Relaxed structures: R-3m Y2C(10-14) on Pbam Ti9Se2(100)

2 cells of Y2C(10-14) on 1 of Ti9Se2(100), with [1-210] along [001]; the film is strained by +4.1% and −3.9% in the plane and −0.3% along its normal. The learned potential PET-MAD placed the film on the substrate, for up to three pairs of terminations. DFT then relaxed up to 6 Å on each side of the interface, with the rest of the substrate held and the rest of the film rigid, and the same atoms of each slab alone.

The interface (10 C, 8 Se, 36 Ti and 20 Y atoms), relaxed in r2SCAN+rVV10:
74
Lattice="3.4688 0 0 0 15.3812 0 0 0 38.4" pbc="T T F"
Ti 1.729 2.101 6.801
Ti 3.462 0.084 7.438
Se 1.734 4.597 7.355
Se 1.73 10.787 7.368
Ti 3.468 6.42 7.963
Ti 1.728 13.261 7.97
Ti 1.736 8.605 8.684
Ti 0.001 3.174 8.768
Ti 1.734 0.844 9.223
Ti 3.468 10.896 9.28
Ti 1.733 5.537 9.934
Ti 0.001 14.131 9.896
Ti 0 7.668 10.507
Se 1.734 12.345 10.577
Se 1.733 3.032 10.783
Ti 1.735 9.798 11.303
Ti 3.468 1.206 11.37
Ti 0 4.471 12.117
Ti 1.734 14.518 12.133
Ti 1.734 6.827 12.511
Ti 0 12.162 12.527
Ti 0 8.873 13.278
Ti 1.734 2.145 13.364
Se 1.734 10.718 13.899
Ti 0 0 14.021
Se 1.734 4.664 14.143
Ti 0 6.494 14.702
Ti 1.734 13.254 14.654
Ti 1.734 8.562 15.473
Ti 3.468 3.246 15.576
Ti 3.468 10.965 15.887
Ti 1.734 0.907 16.023
Ti 1.734 5.545 16.674
Ti 3.468 14.23 16.696
Ti 3.468 7.953 17.295
Se 1.734 12.371 17.275
Se 1.733 3.091 17.666
Ti 1.734 9.922 18.151
Ti 3.468 1.233 18.271
Ti 1.734 14.595 18.751
Ti 1.734 6.938 18.881
Ti 3.466 4.586 19.051
Ti 3.467 12.187 19.355
Ti 3.468 8.604 19.866
Y 1.732 2.502 20.884
C 3.465 4.223 21.11
C 3.466 12.204 21.402
Y 1.73 5.95 21.461
Y 1.732 10.489 21.476
Y 1.731 13.929 21.512
Y 3.465 4.316 23.768
C 1.73 6.077 23.893
Y 3.465 12.261 23.892
C 1.73 13.964 23.932
Y 3.465 0.325 24.035
Y 3.464 7.84 23.955
Y 1.731 6.305 26.389
Y 1.731 13.996 26.389
C 3.463 0.339 26.462
Y 1.727 2.065 26.534
C 3.463 8.029 26.462
Y 1.727 9.756 26.534
Y 3.46 0.429 28.977
C 1.72 2.162 29.028
Y 3.457 3.893 29.01
Y 3.46 8.119 28.977
C 1.72 9.853 29.028
Y 3.457 11.584 29.01
C 3.448 4.068 31.418
C 3.448 11.759 31.418
Y 1.717 2.337 31.48
Y 1.717 10.027 31.48
Y 1.72 5.675 31.621
Y 1.72 13.365 31.621

The slab of Pbam Ti9Se2(100) alone (8 Se and 36 Ti atoms), relaxed in r2SCAN+rVV10:
44
Lattice="3.4688 0 0 0 15.3812 0 0 0 26.88" pbc="T T F"
Ti 1.729 2.101 6.878
Se 1.734 4.597 7.433
Se 1.73 10.787 7.446
Ti 3.462 0.084 7.516
Ti 3.468 6.42 8.04
Ti 1.728 13.261 8.048
Ti 0.001 3.174 8.846
Ti 1.736 8.605 8.762
Ti 1.734 0.844 9.301
Ti 3.468 10.896 9.358
Ti 1.733 5.537 10.011
Ti 0.001 14.131 9.973
Ti 0 7.668 10.585
Se 1.734 12.345 10.655
Se 1.733 3.032 10.861
Ti 3.468 1.206 11.448
Ti 1.735 9.798 11.38
Ti 0 4.471 12.194
Ti 1.734 14.518 12.21
Ti 1.734 6.827 12.589
Ti 0 12.162 12.604
Ti 1.734 2.145 13.442
Ti 0 8.873 13.356
Se 1.734 10.718 13.976
Ti 0 0 14.098
Se 1.734 4.664 14.22
Ti 1.735 13.238 14.742
Ti 0 6.505 14.795
Ti 0 3.22 15.584
Ti 1.734 8.543 15.599
Ti 0 10.94 15.932
Ti 1.734 0.864 16.116
Ti 1.734 5.602 16.819
Ti 0 14.165 16.864
Se 1.734 12.317 17.291
Ti 0 7.818 17.554
Se 1.734 3.054 17.683
Ti 1.734 9.849 18.155
Ti 0 1.143 18.273
Ti 0 4.766 18.697
Ti 1.734 14.332 18.983
Ti 0 11.903 19.139
Ti 1.734 6.961 19.309
Ti 0 8.984 20.073

The strained slab of R-3m Y2C(10-14) alone (10 C and 20 Y atoms), relaxed in r2SCAN+rVV10:
30
Lattice="3.4688 0 0 0 15.3812 0 0 0 24" pbc="T T F"
Y 1.671 2.604 6.871
Y 1.768 10.301 6.868
Y 1.677 5.926 7.017
Y 1.765 13.623 7.017
C 3.406 4.196 7.071
C 0.034 11.893 7.069
C 1.693 6.136 9.421
C 1.748 13.828 9.421
Y 0.004 0.199 9.5
Y 3.422 4.405 9.466
Y 3.438 7.888 9.499
Y 0.019 12.097 9.464
Y 1.722 6.286 11.921
Y 1.722 13.976 11.921
C 3.454 0.319 11.993
C 3.454 8.01 11.993
Y 1.719 2.046 12.065
Y 1.719 9.736 12.065
Y 3.451 0.409 14.508
Y 3.449 3.874 14.542
Y 3.451 8.1 14.508
Y 3.449 11.564 14.542
C 1.712 2.143 14.56
C 1.712 9.834 14.56
C 3.44 4.049 16.95
C 3.44 11.739 16.95
Y 1.708 2.317 17.012
Y 1.708 10.008 17.012
Y 1.711 5.655 17.153
Y 1.711 13.346 17.153

The interface (10 C, 8 Se, 36 Ti and 20 Y atoms), relaxed in r2SCAN+rVV10:
74
Lattice="3.4688 0 0 0 15.3812 0 0 0 38.4" pbc="T T F"
Ti 1.733 8.364 6.5
Ti 3.466 10.482 7.15
Ti 1.726 5.647 7.739
Ti 3.466 14.136 7.676
Se 1.733 12.278 8.048
Se 1.73 3.118 8.332
Ti 3.467 7.769 8.366
Ti 3.465 1.254 8.862
Ti 1.734 9.809 9.037
Ti 1.732 14.49 9.658
Ti 3.466 4.507 9.773
Ti 3.468 12.151 10.122
Ti 1.733 6.826 10.218
Ti 1.735 2.156 10.911
Ti 3.468 8.916 10.992
Ti 0 -0.001 11.541
Se 1.734 10.747 11.538
Se 1.734 4.662 11.775
Ti 1.734 13.236 12.264
Ti 0 6.508 12.351
Ti 0 3.22 13.102
Ti 1.734 8.554 13.118
Ti 1.734 0.864 13.496
Ti 0 10.91 13.512
Ti 1.734 5.545 14.349
Ti 0 14.199 14.263
Se 1.738 12.337 14.846
Se 1.731 3.058 15.091
Ti 3.45 7.721 15.079
Ti 0.013 1.207 15.706
Ti 1.72 9.826 15.694
Ti 3.432 4.477 16.52
Ti 1.777 14.466 16.458
Ti 0.004 12.097 16.837
Ti 1.68 6.826 16.945
Ti 1.769 2.21 17.593
Ti 3.441 8.875 17.72
Ti 0.117 0.061 18.195
Se 1.724 10.714 18.32
Se 1.627 4.682 18.63
Ti 1.936 13.23 18.899
Ti 3.288 6.543 19.363
Ti 3.401 2.909 19.599
Ti 2.057 0.394 20.17
Y 1.498 8.76 20.794
C 3.175 7.101 21.337
Y 1.416 5.371 21.72
Y 0.49 13.564 21.84
C 2.213 15.305 22.116
Y 0.5 1.616 22.311
Y 2.953 7.346 23.938
C 1.145 5.644 24.237
C 0.729 13.192 24.332
Y 2.506 11.486 24.361
Y 2.787 3.933 24.46
Y 2.41 14.907 24.469
Y 0.898 5.458 26.801
Y 0.898 13.149 26.801
Y 0.894 2.008 26.945
C 2.63 3.734 26.873
Y 0.894 9.698 26.945
C 2.63 11.424 26.873
Y 2.624 0.18 29.422
C 0.887 1.91 29.44
Y 2.627 3.644 29.388
Y 2.624 7.87 29.422
C 0.887 9.601 29.44
Y 2.627 11.334 29.388
C 2.615 0.004 31.83
C 2.615 7.695 31.83
Y 0.884 1.736 31.892
Y 0.884 9.427 31.892
Y 0.887 6.088 32.033
Y 0.887 13.779 32.033

The slab of Pbam Ti9Se2(100) alone (8 Se and 36 Ti atoms), relaxed in r2SCAN+rVV10:
44
Lattice="3.4688 0 0 0 15.3812 0 0 0 26.88" pbc="T T F"
Ti 1.733 8.364 6.633
Ti 3.466 10.482 7.283
Ti 3.466 14.136 7.809
Ti 1.726 5.647 7.871
Se 1.733 12.278 8.181
Se 1.73 3.118 8.465
Ti 3.467 7.769 8.498
Ti 3.465 1.254 8.994
Ti 1.734 9.809 9.169
Ti 1.732 14.49 9.79
Ti 3.466 4.507 9.906
Ti 3.468 12.151 10.254
Ti 1.733 6.826 10.351
Ti 1.735 2.156 11.043
Ti 3.468 8.916 11.124
Ti 0 -0.001 11.674
Se 1.734 10.747 11.671
Se 1.734 4.662 11.907
Ti 1.734 13.236 12.397
Ti 0 6.508 12.483
Ti 0 3.22 13.234
Ti 1.734 8.554 13.25
Ti 1.734 0.864 13.629
Ti 0 10.91 13.644
Ti 0 14.199 14.396
Ti 1.734 5.545 14.482
Se 1.734 12.344 15.001
Se 1.735 3.037 15.216
Ti 0 7.715 15.248
Ti 0 1.186 15.834
Ti 1.734 9.823 15.849
Ti 0 4.464 16.59
Ti 1.734 14.499 16.596
Ti 0 12.217 17.045
Ti 1.735 6.788 17.132
Ti 1.735 2.15 17.743
Ti 0 8.937 17.889
Ti 0 0.063 18.422
Se 1.735 10.814 18.453
Se 1.735 4.58 18.667
Ti 0.001 6.413 19.143
Ti 1.734 13.349 19.074
Ti 0.001 2.777 19.668
Ti 1.735 0.701 20.323

The interface (10 C, 8 Se, 36 Ti and 20 Y atoms), relaxed in r2SCAN+rVV10:
74
Lattice="3.4688 0 0 0 15.3812 0 0 0 38.4" pbc="T T F"
Ti 0 6.208 6.604
Ti 1.732 8.278 7.293
Ti 3.464 3.416 7.529
Ti 1.727 1.017 7.675
Ti 3.466 10.461 7.989
Ti 3.463 14.206 8.386
Ti 1.734 5.522 8.517
Se 1.731 12.267 8.869
Ti 0 7.696 9.111
Se 1.731 3.022 9.364
Ti 3.467 1.185 9.835
Ti 1.734 9.764 9.869
Ti 1.732 14.445 10.51
Ti 3.467 4.429 10.712
Ti 3.467 12.131 10.957
Ti 1.733 6.831 11.072
Ti 3.468 8.891 11.844
Ti 1.734 2.146 11.894
Se 1.734 10.718 12.384
Ti 0 0 12.506
Se 1.734 4.664 12.628
Ti 0 6.508 13.248
Ti 1.734 13.236 13.162
Ti 0 3.22 14
Ti 1.734 8.554 14.015
Ti 1.73 0.879 14.411
Ti 3.464 10.895 14.379
Ti 3.46 14.224 15.218
Ti 1.729 5.577 15.262
Se 1.724 12.391 15.649
Ti 3.463 7.614 15.878
Se 1.726 3.048 15.984
Ti 3.456 1.173 16.64
Ti 1.721 9.806 16.573
Ti 3.459 4.546 17.337
Ti 3.453 11.881 17.421
Ti 1.714 14.591 17.777
Ti 1.723 6.827 17.892
Ti 1.715 2.127 18.492
Se 1.714 10.87 19.015
Ti 3.439 8.858 19.205
Se 1.724 4.584 19.31
Ti 3.449 12.912 19.658
Ti 3.436 0.376 19.767
Y 1.693 6.921 21.137
C 3.428 8.626 21.344
Y 1.687 2.498 21.637
Y 1.691 10.334 21.731
C 3.425 0.781 21.805
Y 1.692 14.41 21.892
Y 3.42 8.564 24.004
Y 3.417 1.044 24.209
C 1.681 2.749 24.192
C 1.684 10.293 24.184
Y 3.415 4.463 24.259
Y 3.418 12.037 24.293
Y 1.683 2.798 26.671
C 3.415 4.522 26.744
Y 1.683 10.489 26.671
C 3.415 12.213 26.744
Y 1.679 6.249 26.816
Y 1.679 13.939 26.816
Y 3.409 0.386 29.293
Y 3.412 4.612 29.259
C 1.672 6.346 29.31
Y 3.409 8.076 29.293
Y 3.412 12.303 29.259
C 1.672 14.037 29.31
C 3.4 0.561 31.7
C 3.4 8.252 31.7
Y 1.669 6.52 31.763
Y 1.669 14.211 31.763
Y 1.672 2.168 31.904
Y 1.672 9.858 31.904

The slab of Pbam Ti9Se2(100) alone (8 Se and 36 Ti atoms), relaxed in r2SCAN+rVV10:
44
Lattice="3.4688 0 0 0 15.3812 0 0 0 26.88" pbc="T T F"
Ti 0 6.208 6.88
Ti 1.732 8.278 7.569
Ti 3.464 3.416 7.805
Ti 1.727 1.017 7.951
Ti 3.466 10.461 8.265
Ti 3.463 14.206 8.662
Ti 1.734 5.522 8.793
Se 1.731 12.267 9.145
Ti 0 7.696 9.386
Se 1.731 3.022 9.64
Ti 3.467 1.185 10.11
Ti 1.734 9.764 10.145
Ti 1.732 14.445 10.786
Ti 3.467 4.429 10.988
Ti 3.467 12.131 11.232
Ti 1.733 6.831 11.348
Ti 3.468 8.891 12.119
Ti 1.734 2.146 12.169
Se 1.734 10.718 12.659
Ti 0 0 12.781
Se 1.734 4.664 12.904
Ti 1.734 13.236 13.438
Ti 0 6.508 13.524
Ti 0 3.22 14.275
Ti 1.734 8.554 14.291
Ti 1.735 0.889 14.703
Ti 0 10.92 14.698
Ti 0 14.209 15.403
Ti 1.734 5.615 15.517
Se 1.735 12.367 16.034
Se 1.734 3.083 16.266
Ti 0 7.77 16.277
Ti 1.734 9.862 16.875
Ti 0 1.273 16.988
Ti 0 4.544 17.596
Ti 1.735 14.539 17.616
Ti 1.735 6.781 18.061
Ti 0 12.233 18.088
Ti 0 8.916 18.796
Ti 1.735 2.19 18.869
Ti 0 15.356 19.412
Se 1.735 4.644 19.503
Se 1.735 10.78 19.462
Ti 1.735 13.315 20.022
